Relaxed structures from a DFT study of Al on Se's site in free-standing monolayer 2H-WSe2

They can include metastable forms and reference structures, such as a clean host or a free molecule. Learned potentials proposed many of the starting structures, and made any amorphous part.

A slab (AlSe71W36, charge +2, net moment 1 μB), relaxed in r2SCAN+rVV10:
108
Lattice="19.7951 0 0 -9.8975 17.143 0 0 0 19" pbc="T T F"
Se 0.001 1.901 7.501
Se 3.297 1.921 7.623
Se 16.5 1.921 7.624
Se -1.662 4.756 7.643
Se 1.664 4.757 7.642
Se -8.278 16.181 7.626
Se 8.279 16.181 7.626
Se 6.599 1.91 7.68
Se 9.898 1.908 7.693
Se 13.198 1.909 7.68
Se 4.955 4.767 7.685
Se 8.251 4.764 7.693
Se 11.546 4.764 7.694
Se 14.842 4.767 7.685
Se -3.307 7.613 7.692
Se 0 7.613 7.693
Se 3.308 7.613 7.692
Se 6.603 7.62 7.696
Se 9.898 7.62 7.7
Se 13.193 7.62 7.697
Se -4.954 10.473 7.697
Se -1.652 10.471 7.691
Se 1.653 10.471 7.691
Se 4.955 10.473 7.697
Se 8.25 10.473 7.695
Se 11.546 10.473 7.695
Se -6.606 13.33 7.683
Se -3.302 13.329 7.685
Se 0 13.329 7.69
Se 3.303 13.329 7.685
Se 6.607 13.329 7.683
Se 9.898 13.325 7.682
Se -4.955 16.189 7.673
Se -1.65 16.191 7.683
Se 1.651 16.191 7.683
Se 4.956 16.189 7.673
W 0 0.082 9.247
W -1.56 2.809 9.235
W 1.562 2.81 9.234
W 3.248 0.024 9.3
W 6.589 0.005 9.342
W 13.207 0.005 9.342
W 16.547 0.024 9.301
W 4.924 2.854 9.335
W 14.872 2.854 9.335
W 0 5.664 9.326
W 3.295 5.696 9.347
W 16.502 5.696 9.347
W -8.26 14.304 9.34
W -4.96 14.286 9.345
W 4.96 14.286 9.345
W 8.261 14.304 9.34
W 9.898 -0.001 9.352
W 8.241 2.858 9.357
W 11.555 2.858 9.357
W 6.601 5.714 9.36
W 9.898 5.713 9.364
W 13.196 5.714 9.36
W -1.654 8.561 9.357
W 1.656 8.561 9.357
W 4.952 8.565 9.365
W 8.249 8.572 9.367
W 11.547 8.572 9.367
W 14.845 8.565 9.365
W -3.301 11.427 9.358
W 0 11.42 9.356
W 3.302 11.427 9.358
W 6.606 11.433 9.36
W 9.898 11.43 9.36
W 13.19 11.433 9.36
W -1.655 14.287 9.351
W 1.656 14.287 9.351
Se 3.213 1.899 10.962
Se 6.574 1.902 11.011
Se 9.898 1.902 11.02
Se 13.222 1.902 11.011
Se 16.583 1.899 10.962
Se -1.615 4.713 11.012
Se 1.617 4.714 11.012
Se 4.946 4.748 11.014
Se 14.85 4.748 11.014
Se 8.247 4.757 11.029
Se 11.549 4.757 11.029
Se -3.296 7.603 11.023
Se 0.001 7.589 11.006
Se 3.297 7.603 11.022
Se 6.599 7.616 11.033
Se 9.898 7.618 11.034
Se 13.197 7.616 11.033
Se -4.951 10.479 11.026
Se -1.65 10.47 11.023
Se 1.651 10.47 11.023
Se 4.952 10.479 11.026
Se 8.25 10.481 11.031
Se 11.546 10.481 11.031
Se -3.307 13.341 11.017
Se 0 13.334 11.016
Se 3.308 13.341 11.017
Se 9.898 13.348 11.015
Se -6.611 13.354 11.014
Se 6.612 13.354 11.014
Se -4.99 16.211 10.986
Se -1.66 16.194 11.014
Se 1.66 16.194 11.014
Se 4.991 16.21 10.986
Se -8.299 16.265 10.964
Se 8.3 16.265 10.964
Al 0.001 2.655 11.499

A slab (AlSe71W36, charge +2, net moment 1 μB), relaxed in r2SCAN+rVV10:
108
Lattice="19.7951 0 0 -9.8975 17.143 0 0 0 19" pbc="T T F"
Se 3.358 1.89 7.741
Se 16.439 1.89 7.742
Se 0.001 1.926 7.762
Se 6.622 1.902 7.818
Se 9.898 1.902 7.827
Se 13.174 1.902 7.818
Se -1.656 4.776 7.819
Se 1.657 4.777 7.818
Se 4.96 4.78 7.836
Se 8.255 4.777 7.836
Se 11.541 4.777 7.836
Se 14.836 4.78 7.836
Se -8.293 16.209 7.849
Se -4.949 16.175 7.838
Se -1.646 16.173 7.831
Se 1.647 16.173 7.831
Se 4.95 16.175 7.837
Se 8.294 16.209 7.848
Se -3.309 7.607 7.871
Se 0 7.591 7.892
Se 3.31 7.607 7.872
Se 6.605 7.638 7.861
Se 9.898 7.64 7.859
Se 13.191 7.638 7.861
Se -4.958 10.478 7.876
Se -1.653 10.454 7.873
Se 1.654 10.454 7.873
Se 4.959 10.477 7.876
Se 8.254 10.494 7.875
Se 11.542 10.494 7.875
Se -6.616 13.343 7.869
Se -3.303 13.316 7.856
Se 0 13.31 7.856
Se 3.304 13.316 7.856
Se 6.617 13.343 7.869
Se 9.898 13.351 7.881
W 1.733 2.814 9.393
W 18.063 2.812 9.394
W 3.282 0.035 9.477
W 6.605 0.001 9.491
W 13.191 0.001 9.491
W 16.514 0.035 9.477
W 0 0.121 9.498
W 4.959 2.853 9.475
W 8.254 2.861 9.494
W 11.542 2.861 9.494
W 14.837 2.853 9.475
W 0 5.654 9.538
W 3.305 5.686 9.516
W 6.609 5.721 9.512
W 9.898 5.723 9.512
W 13.187 5.721 9.512
W 16.491 5.686 9.515
W -1.656 8.546 9.544
W 1.657 8.546 9.544
W 4.955 8.567 9.54
W 8.252 8.582 9.534
W 11.544 8.582 9.534
W 14.841 8.567 9.539
W -6.606 11.442 9.542
W -3.301 11.421 9.535
W 0 11.41 9.533
W 3.302 11.421 9.535
W 6.607 11.442 9.542
W 9.898 11.445 9.548
W -8.256 14.319 9.542
W -4.951 14.283 9.519
W -1.651 14.279 9.513
W 1.652 14.279 9.513
W 4.952 14.283 9.519
W 8.257 14.318 9.542
W 0 17.137 9.495
Se 3.316 1.899 11.143
Se 16.48 1.899 11.143
Se 6.604 1.904 11.153
Se 9.898 1.901 11.159
Se 13.192 1.904 11.153
Se -1.643 4.703 11.237
Se 1.644 4.704 11.237
Se 4.971 4.742 11.165
Se 14.825 4.742 11.165
Se 8.255 4.756 11.173
Se 11.541 4.756 11.173
Se -3.308 7.589 11.199
Se 0 7.586 11.199
Se 3.309 7.589 11.199
Se 6.608 7.614 11.197
Se 9.898 7.618 11.195
Se 13.188 7.614 11.197
Se -4.953 10.478 11.204
Se -1.651 10.463 11.203
Se 1.652 10.463 11.203
Se 4.954 10.478 11.204
Se 8.25 10.485 11.21
Se 11.546 10.485 11.21
Se -3.298 13.338 11.189
Se 0 13.331 11.183
Se 3.298 13.339 11.189
Se -6.599 13.36 11.202
Se 6.6 13.36 11.202
Se 9.898 13.36 11.213
Se -4.959 16.211 11.152
Se -1.65 16.193 11.166
Se 1.651 16.193 11.166
Se 4.96 16.211 11.152
Se -8.266 16.282 11.168
Se 8.266 16.282 11.168
Al 0.001 2.725 11.259

A slab (AlSe71W36, net moment 3 μB), relaxed in r2SCAN+rVV10:
108
Lattice="19.7951 0 0 -9.8975 17.143 0 0 0 19" pbc="T T F"
Se 0.001 1.904 7.677
Se 3.314 1.903 7.725
Se 16.483 1.903 7.727
Se -1.656 4.774 7.726
Se 1.655 4.775 7.725
Se -8.24 16.179 7.726
Se 8.24 16.179 7.726
Se 6.602 1.906 7.779
Se 9.898 1.906 7.79
Se 13.194 1.906 7.779
Se 4.953 4.764 7.776
Se 8.25 4.762 7.79
Se 11.546 4.762 7.79
Se 14.843 4.763 7.777
Se -3.303 7.621 7.779
Se 0 7.625 7.772
Se 3.303 7.621 7.778
Se 6.6 7.62 7.789
Se 9.898 7.619 7.794
Se 13.196 7.619 7.79
Se -4.95 10.475 7.79
Se -1.65 10.478 7.784
Se 1.651 10.478 7.783
Se 4.95 10.475 7.789
Se 8.248 10.474 7.789
Se 11.548 10.474 7.79
Se -6.598 13.329 7.779
Se -3.298 13.331 7.784
Se 0 13.333 7.787
Se 3.298 13.331 7.783
Se 6.599 13.329 7.778
Se 9.898 13.329 7.776
Se -4.943 16.187 7.772
Se -1.647 16.19 7.784
Se 1.647 16.19 7.784
Se 4.944 16.187 7.772
W 0 0.028 9.353
W 3.279 0.011 9.409
W 6.596 0.002 9.442
W 13.199 0.002 9.442
W 16.516 0.011 9.409
W -1.623 2.842 9.355
W 1.626 2.843 9.352
W 4.935 2.853 9.429
W 14.861 2.852 9.43
W -3.288 5.704 9.43
W 0 5.691 9.409
W 3.289 5.704 9.429
W -1.65 8.568 9.442
W 1.651 8.568 9.442
W -8.251 14.3 9.429
W -4.952 14.286 9.442
W 4.952 14.286 9.442
W 8.252 14.3 9.429
W 9.898 -0.001 9.452
W 8.244 2.856 9.453
W 11.552 2.856 9.453
W 6.597 5.713 9.45
W 9.898 5.713 9.458
W 13.199 5.713 9.451
W -4.946 8.568 9.453
W 4.947 8.568 9.452
W 8.247 8.572 9.457
W 11.548 8.571 9.458
W -6.6 11.432 9.453
W -3.298 11.428 9.452
W 0 11.426 9.45
W 3.299 11.429 9.451
W 6.6 11.432 9.452
W 9.898 11.431 9.451
W -1.651 14.286 9.45
W 1.652 14.286 9.45
Se 3.239 1.904 11.074
Se 6.578 1.905 11.107
Se 9.898 1.904 11.117
Se 13.217 1.904 11.107
Se 16.556 1.903 11.075
Se -1.618 4.71 11.075
Se 1.619 4.711 11.074
Se 4.934 4.753 11.1
Se 8.243 4.759 11.119
Se 11.552 4.759 11.12
Se 14.862 4.752 11.101
Se -3.289 7.601 11.107
Se 0 7.593 11.091
Se 3.29 7.601 11.106
Se 6.594 7.615 11.119
Se 9.898 7.619 11.123
Se 13.201 7.616 11.12
Se -4.948 10.476 11.117
Se -1.648 10.469 11.114
Se 1.649 10.469 11.113
Se 4.949 10.476 11.116
Se 8.248 10.481 11.119
Se 11.547 10.481 11.119
Se -3.304 13.337 11.114
Se 0 13.333 11.114
Se 3.305 13.337 11.113
Se -6.608 13.35 11.107
Se 6.609 13.35 11.106
Se 9.898 13.351 11.101
Se -8.277 16.244 11.075
Se -4.971 16.203 11.091
Se -1.656 16.193 11.114
Se 1.656 16.192 11.114
Se 4.972 16.203 11.091
Se 8.277 16.242 11.074
Al 0.008 1.903 11.323

A slab (AlSe71W36, net moment 1 μB), relaxed in r2SCAN+rVV10:
108
Lattice="19.7951 0 0 -9.8975 17.143 0 0 0 19" pbc="T T F"
Se 3.306 1.902 7.843
Se 16.49 1.898 7.84
Se -1.654 4.806 7.804
Se 1.658 4.814 7.798
Se 0 7.642 7.85
Se 3.307 7.633 7.849
Se 6.587 13.317 7.849
Se -8.217 16.157 7.819
Se 8.209 16.151 7.81
Se 0.003 1.893 7.905
Se 6.599 1.907 7.867
Se 9.899 1.907 7.875
Se 13.198 1.907 7.867
Se 4.951 4.76 7.864
Se 8.25 4.757 7.869
Se 11.55 4.757 7.87
Se 14.849 4.758 7.868
Se -3.304 7.629 7.853
Se 6.601 7.614 7.859
Se 9.9 7.61 7.865
Se 13.198 7.613 7.862
Se -4.946 10.474 7.86
Se -1.651 10.489 7.854
Se 1.649 10.489 7.851
Se 4.947 10.475 7.856
Se 8.247 10.464 7.855
Se 11.551 10.464 7.857
Se -6.589 13.319 7.852
Se -3.297 13.338 7.86
Se -0.002 13.342 7.862
Se 3.294 13.337 7.857
Se 9.898 13.316 7.85
Se -4.948 16.193 7.868
Se -1.65 16.196 7.868
Se 1.647 16.196 7.867
Se 4.943 16.19 7.864
W 6.598 0.005 9.533
W 9.897 0 9.536
W 13.195 0.004 9.532
W 14.855 2.847 9.527
W -1.674 2.937 9.474
W 4.944 2.852 9.525
W 8.245 2.856 9.538
W 11.553 2.855 9.539
W 1.679 2.955 9.478
W -3.284 5.725 9.517
W 0.007 5.717 9.497
W 3.29 5.729 9.512
W 6.599 5.715 9.528
W 9.899 5.709 9.534
W 13.2 5.713 9.531
W -4.948 8.571 9.526
W -1.655 8.585 9.516
W 1.656 8.586 9.514
W 4.951 8.573 9.522
W 8.248 8.566 9.525
W 11.55 8.565 9.527
W -3.298 11.433 9.524
W 0 11.434 9.522
W 3.297 11.433 9.521
W 6.597 11.421 9.52
W 9.898 11.414 9.518
W 13.198 11.422 9.523
W -8.24 14.27 9.509
W -4.95 14.28 9.524
W -1.652 14.29 9.529
W 1.65 14.289 9.528
W 4.947 14.278 9.521
W 8.237 14.269 9.507
W 9.884 17.019 9.479
W -6.619 17.133 9.518
W 6.618 17.124 9.513
Al 0.022 1.816 11.034
Se 3.258 1.91 11.177
Se 6.587 1.907 11.201
Se 9.898 1.905 11.202
Se 13.21 1.904 11.201
Se 16.543 1.899 11.174
Se -1.621 4.779 11.186
Se 1.633 4.792 11.191
Se 4.939 4.766 11.183
Se 8.245 4.763 11.199
Se 11.552 4.762 11.2
Se 14.861 4.761 11.185
Se -3.294 7.624 11.187
Se 0.002 7.627 11.167
Se 3.297 7.627 11.183
Se 6.596 7.619 11.192
Se 9.898 7.617 11.193
Se 13.201 7.618 11.194
Se -4.947 10.476 11.189
Se -1.649 10.481 11.188
Se 1.649 10.481 11.186
Se 4.947 10.476 11.186
Se 8.248 10.471 11.187
Se 11.547 10.471 11.189
Se -6.6 13.327 11.187
Se -3.302 13.335 11.193
Se 0 13.335 11.191
Se 3.3 13.334 11.191
Se 6.597 13.324 11.184
Se 9.896 13.321 11.172
Se -8.252 16.17 11.189
Se -4.959 16.192 11.184
Se -1.653 16.191 11.199
Se 1.652 16.19 11.198
Se 4.957 16.188 11.181
Se 8.24 16.163 11.192

A slab (AlSe71W36, charge +1, net moment 2 μB), relaxed in r2SCAN+rVV10:
108
Lattice="19.7951 0 0 -9.8975 17.143 0 0 0 19" pbc="T T F"
Se 0.001 1.904 7.844
Se 3.326 1.9 7.81
Se 16.473 1.902 7.814
Se -1.659 4.782 7.814
Se 1.659 4.788 7.809
Se -8.233 16.171 7.813
Se 8.232 16.17 7.811
Se 6.605 1.907 7.853
Se 9.898 1.906 7.859
Se 13.191 1.907 7.853
Se 4.955 4.765 7.855
Se 8.251 4.763 7.856
Se 11.546 4.763 7.857
Se 14.842 4.764 7.856
Se -3.305 7.622 7.854
Se 0 7.622 7.857
Se 3.306 7.624 7.851
Se 6.602 7.62 7.856
Se 9.898 7.619 7.859
Se 13.195 7.62 7.857
Se -4.95 10.475 7.86
Se -1.651 10.477 7.853
Se 1.651 10.477 7.852
Se 4.951 10.475 7.857
Se 8.249 10.473 7.856
Se 11.548 10.473 7.857
Se -6.598 13.326 7.855
Se -3.299 13.331 7.854
Se -0.001 13.333 7.857
Se 3.298 13.332 7.852
Se 6.597 13.326 7.851
Se 9.899 13.327 7.856
Se -4.947 16.189 7.859
Se -1.648 16.191 7.854
Se 1.648 16.191 7.853
Se 4.946 16.189 7.856
W 3.279 0.012 9.504
W 6.602 0.004 9.519
W 9.898 -0.001 9.522
W 13.193 0.003 9.518
W 16.515 0.01 9.503
W 1.692 2.882 9.458
W 4.948 2.854 9.514
W 8.248 2.859 9.524
W 11.548 2.859 9.524
W 14.847 2.853 9.515
W 18.11 2.877 9.466
W -3.296 5.715 9.515
W 0 5.691 9.503
W 3.297 5.716 9.512
W 6.603 5.716 9.521
W 9.898 5.714 9.524
W 13.193 5.716 9.523
W -1.655 8.573 9.519
W 1.656 8.573 9.518
W 4.951 8.57 9.522
W 8.249 8.571 9.524
W 11.547 8.571 9.525
W 14.845 8.569 9.525
W -3.298 11.429 9.523
W 0 11.426 9.52
W 3.299 11.429 9.52
W 6.601 11.428 9.523
W 9.898 11.424 9.522
W 13.195 11.428 9.525
W -8.246 14.289 9.516
W -4.95 14.28 9.52
W -1.652 14.287 9.521
W 1.652 14.287 9.52
W 4.95 14.28 9.518
W 8.245 14.287 9.513
W 9.896 17.098 9.463
Al 0.015 1.906 11.109
Se 3.286 1.9 11.178
Se 6.595 1.906 11.187
Se 9.898 1.904 11.188
Se 13.2 1.904 11.186
Se 16.508 1.898 11.178
Se -1.637 4.753 11.179
Se 1.639 4.754 11.176
Se 4.949 4.763 11.179
Se 8.248 4.763 11.19
Se 11.547 4.762 11.191
Se 14.846 4.761 11.181
Se -3.297 7.616 11.187
Se 0.001 7.608 11.171
Se 3.299 7.617 11.185
Se 6.599 7.619 11.19
Se 9.898 7.619 11.191
Se 13.196 7.618 11.191
Se -4.948 10.476 11.189
Se -1.648 10.475 11.188
Se 1.65 10.474 11.186
Se 4.949 10.476 11.187
Se 8.248 10.475 11.19
Se 11.547 10.475 11.191
Se -6.601 13.336 11.188
Se -3.3 13.334 11.189
Se 0 13.333 11.184
Se 3.3 13.334 11.186
Se 6.6 13.335 11.185
Se 9.897 13.332 11.181
Se -8.25 16.207 11.18
Se -4.959 16.197 11.172
Se -1.651 16.191 11.188
Se 1.651 16.19 11.187
Se 4.958 16.195 11.171
Se 8.248 16.202 11.177

A slab (AlSe71W36, charge +1), relaxed in r2SCAN+rVV10:
108
Lattice="19.7951 0 0 -9.8975 17.143 0 0 0 19" pbc="T T F"
Se -0.023 1.883 7.837
Se -1.668 4.853 7.756
Se -3.313 7.653 7.842
Se -6.577 13.308 7.847
Se -8.183 16.133 7.777
Se 8.242 16.164 7.844
Se 3.253 1.922 7.896
Se 6.579 1.913 7.908
Se 9.893 1.912 7.916
Se 13.207 1.917 7.907
Se 16.493 1.909 7.854
Se 1.648 4.73 7.87
Se 4.927 4.745 7.92
Se 8.228 4.752 7.914
Se 11.53 4.753 7.898
Se 14.827 4.76 7.872
Se 0.012 7.645 7.859
Se 3.299 7.599 7.896
Se 6.584 7.598 7.906
Se 9.879 7.601 7.893
Se 13.181 7.613 7.867
Se -4.945 10.48 7.855
Se -1.637 10.498 7.856
Se 1.666 10.489 7.881
Se 4.949 10.464 7.901
Se 8.234 10.454 7.887
Se 11.539 10.457 7.864
Se -3.28 13.343 7.862
Se 3.316 13.344 7.898
Se 6.603 13.322 7.891
Se 9.893 13.305 7.861
Se 0.02 13.351 7.886
Se -4.93 16.197 7.874
Se -1.635 16.206 7.894
Se 1.667 16.207 7.906
Se 4.973 16.205 7.915
W -1.658 3.018 9.432
W 1.532 2.839 9.531
W 14.876 2.869 9.55
W -3.3 5.744 9.501
W -0.035 5.706 9.498
W 13.188 5.719 9.545
W -1.657 8.59 9.514
W 1.654 8.58 9.543
W 11.541 8.563 9.541
W 14.839 8.578 9.521
W -3.293 11.435 9.524
W 0.008 11.436 9.54
W 9.898 11.408 9.536
W 13.198 11.416 9.521
W -8.231 14.262 9.503
W -4.942 14.275 9.524
W -1.643 14.292 9.546
W 8.265 14.278 9.535
W -9.806 17.033 9.454
W -6.634 17.111 9.517
W 6.601 0.002 9.558
W 9.907 0.004 9.572
W 13.218 0.016 9.573
W 16.554 0.016 9.55
W 4.913 2.839 9.578
W 8.231 2.853 9.581
W 11.554 2.861 9.576
W 3.263 5.695 9.57
W 6.579 5.703 9.581
W 9.887 5.706 9.57
W 4.939 8.557 9.569
W 8.238 8.559 9.563
W 3.306 11.434 9.56
W 6.602 11.422 9.561
W 1.666 14.296 9.563
W 4.972 14.289 9.565
Al -0.446 1.645 11.136
Se 3.194 1.868 11.19
Se 6.572 1.891 11.241
Se 9.898 1.906 11.24
Se 13.231 1.922 11.233
Se 16.593 1.935 11.229
Se 1.56 4.731 11.203
Se 4.914 4.746 11.241
Se -1.659 4.822 11.185
Se 8.237 4.758 11.244
Se 11.552 4.77 11.231
Se 14.86 4.788 11.194
Se -3.303 7.638 11.179
Se -0.014 7.619 11.175
Se 3.274 7.61 11.227
Se 6.588 7.613 11.239
Se 9.898 7.618 11.224
Se 13.2 7.627 11.203
Se -4.945 10.479 11.187
Se -1.651 10.481 11.193
Se 1.646 10.481 11.215
Se 4.949 10.472 11.227
Se 8.255 10.469 11.22
Se 11.554 10.47 11.2
Se -6.591 13.317 11.183
Se -3.299 13.331 11.199
Se 0.004 13.335 11.213
Se 3.315 13.34 11.229
Se 6.624 13.335 11.222
Se 9.92 13.316 11.188
Se -8.221 16.141 11.195
Se -4.964 16.181 11.192
Se -1.649 16.186 11.225
Se 1.667 16.197 11.235
Se 4.991 16.208 11.218
Se 8.304 16.197 11.225

A slab (AlSe71W36, charge +1), relaxed in r2SCAN+rVV10:
108
Lattice="19.7951 0 0 -9.8975 17.143 0 0 0 19" pbc="T T F"
Se -0.019 1.92 7.842
Se 3.354 1.896 7.775
Se 6.618 1.907 7.848
Se 16.44 1.894 7.812
Se -1.67 4.804 7.824
Se 14.821 4.777 7.847
Se -8.231 16.163 7.797
Se -4.925 16.175 7.846
Se -1.631 16.18 7.847
Se 9.896 1.904 7.857
Se 13.176 1.904 7.853
Se 1.643 4.736 7.872
Se 4.944 4.769 7.878
Se 8.241 4.772 7.865
Se 11.53 4.771 7.857
Se -3.309 7.633 7.859
Se 0.006 7.611 7.881
Se 3.299 7.604 7.891
Se 6.591 7.625 7.889
Se 9.883 7.631 7.876
Se 13.181 7.633 7.861
Se -4.952 10.479 7.864
Se -1.641 10.469 7.868
Se 1.661 10.463 7.886
Se 4.954 10.473 7.899
Se 8.242 10.485 7.891
Se 11.535 10.483 7.872
Se -6.599 13.323 7.858
Se -3.285 13.319 7.851
Se 0.015 13.321 7.869
Se 3.313 13.325 7.884
Se 6.61 13.342 7.89
Se 9.89 13.342 7.885
Se 1.657 16.181 7.861
Se 4.955 16.184 7.874
Se 8.275 16.215 7.88
W 0.135 0.026 9.479
W 3.286 0.016 9.483
W 6.622 -0.002 9.508
W 13.194 0.003 9.527
W 16.488 0.048 9.525
W 1.734 2.733 9.46
W 4.952 2.836 9.516
W 8.25 2.86 9.524
W 11.538 2.863 9.522
W 14.824 2.868 9.508
W 18.048 2.894 9.481
W -0.041 5.691 9.53
W 3.288 5.693 9.548
W 6.598 5.711 9.543
W 9.889 5.719 9.534
W 13.177 5.725 9.521
W 16.473 5.724 9.513
W -1.655 8.567 9.534
W 11.539 8.58 9.537
W 14.837 8.576 9.529
W -3.295 11.425 9.528
W 0.004 11.419 9.54
W 9.9 11.436 9.549
W 13.193 11.43 9.532
W -8.234 14.305 9.529
W -4.937 14.268 9.514
W -1.644 14.281 9.522
W 1.657 14.284 9.537
W 0.005 17.138 9.522
W 1.652 8.556 9.554
W 4.942 8.562 9.562
W 8.242 8.577 9.553
W 3.302 11.425 9.556
W 6.602 11.44 9.563
W 4.959 14.288 9.55
W 8.255 14.308 9.551
Al -0.103 2.061 11.124
Se 3.325 1.854 11.194
Se 6.609 1.892 11.182
Se 9.897 1.902 11.188
Se 13.186 1.912 11.186
Se 16.456 1.924 11.198
Se 1.605 4.665 11.172
Se 4.948 4.74 11.199
Se -1.688 4.771 11.2
Se 8.249 4.756 11.202
Se 11.539 4.764 11.193
Se 14.823 4.771 11.18
Se -3.312 7.619 11.193
Se -0.01 7.599 11.201
Se 3.289 7.592 11.224
Se 6.598 7.611 11.219
Se 9.896 7.62 11.207
Se 13.189 7.623 11.196
Se -4.949 10.479 11.195
Se -1.652 10.47 11.201
Se 1.646 10.468 11.216
Se 4.949 10.475 11.225
Se 8.253 10.483 11.221
Se 11.551 10.481 11.208
Se -6.585 13.338 11.19
Se -3.291 13.331 11.19
Se 0 13.332 11.197
Se 3.301 13.338 11.213
Se 6.61 13.356 11.225
Se 9.91 13.352 11.206
Se -8.196 16.218 11.198
Se -4.943 16.191 11.153
Se -1.643 16.186 11.186
Se 1.652 16.194 11.196
Se 4.956 16.208 11.196
Se 8.301 16.282 11.163

A slab (AlSe71W36, charge +1, net moment 2 μB), relaxed in HSE06:
108
Lattice="19.7233 0 0 -9.8616 17.0809 0 0 0 19" pbc="T T F"
Se 0.001 1.898 7.842
Se 3.314 1.895 7.814
Se 16.412 1.896 7.813
Se -1.654 4.767 7.813
Se 1.655 4.77 7.812
Se -8.202 16.111 7.814
Se 8.203 16.11 7.812
Se 6.581 1.901 7.857
Se 9.861 1.899 7.862
Se 13.142 1.901 7.855
Se 4.936 4.747 7.86
Se 8.22 4.746 7.861
Se 11.503 4.746 7.86
Se 14.788 4.748 7.859
Se -3.293 7.596 7.855
Se 0 7.594 7.859
Se 3.294 7.597 7.855
Se 6.578 7.592 7.861
Se 9.862 7.591 7.863
Se 13.147 7.593 7.86
Se -4.932 10.438 7.863
Se -1.645 10.44 7.856
Se 1.645 10.44 7.855
Se 4.933 10.437 7.861
Se 8.219 10.435 7.86
Se 11.506 10.435 7.861
Se -6.573 13.278 7.857
Se -3.287 13.284 7.857
Se -0.001 13.285 7.859
Se 3.287 13.283 7.855
Se 6.574 13.277 7.854
Se 9.863 13.279 7.86
Se -4.929 16.131 7.862
Se -1.643 16.132 7.857
Se 1.641 16.132 7.856
Se 4.929 16.13 7.858
W 3.266 0.012 9.503
W 6.577 0.005 9.52
W 9.861 -0.001 9.521
W 13.146 0.004 9.516
W 16.456 0.011 9.5
W 4.93 2.843 9.515
W 8.217 2.849 9.525
W 11.506 2.849 9.523
W 14.794 2.842 9.512
W 1.682 2.87 9.456
W 18.044 2.867 9.458
W -3.283 5.695 9.513
W 0 5.671 9.501
W 3.283 5.696 9.514
W 6.578 5.696 9.523
W 9.862 5.693 9.525
W 13.146 5.695 9.522
W -1.648 8.541 9.517
W 1.649 8.541 9.517
W 4.933 8.539 9.523
W 8.218 8.54 9.525
W 11.506 8.54 9.525
W 14.792 8.538 9.523
W -3.286 11.388 9.522
W 0 11.385 9.519
W 3.287 11.388 9.52
W 6.577 11.387 9.523
W 9.862 11.383 9.523
W 13.147 11.387 9.525
W -8.215 14.237 9.515
W -4.933 14.229 9.52
W -1.646 14.235 9.521
W 1.646 14.235 9.519
W 4.933 14.229 9.516
W 8.215 14.236 9.513
W 9.861 17.037 9.457
Al 0.006 1.898 11.122
Se 3.272 1.892 11.175
Se 6.571 1.898 11.184
Se 9.862 1.897 11.184
Se 13.152 1.897 11.181
Se 16.45 1.891 11.172
Se -1.631 4.736 11.173
Se 1.632 4.737 11.173
Se 4.93 4.745 11.177
Se 8.218 4.745 11.188
Se 11.506 4.745 11.187
Se 14.793 4.744 11.176
Se -3.285 7.589 11.182
Se 0.001 7.58 11.166
Se 3.286 7.59 11.182
Se 6.575 7.592 11.188
Se 9.862 7.591 11.188
Se 13.149 7.591 11.187
Se -4.93 10.438 11.184
Se -1.642 10.437 11.183
Se 1.643 10.437 11.183
Se 4.931 10.439 11.184
Se 8.218 10.438 11.187
Se 11.505 10.438 11.188
Se -6.576 13.287 11.184
Se -3.288 13.286 11.184
Se 0.001 13.285 11.18
Se 3.289 13.287 11.182
Se 6.576 13.287 11.182
Se 9.861 13.285 11.177
Se -8.221 16.148 11.175
Se -4.942 16.138 11.168
Se -1.645 16.132 11.184
Se 1.646 16.132 11.182
Se 4.941 16.137 11.165
Se 8.219 16.146 11.172
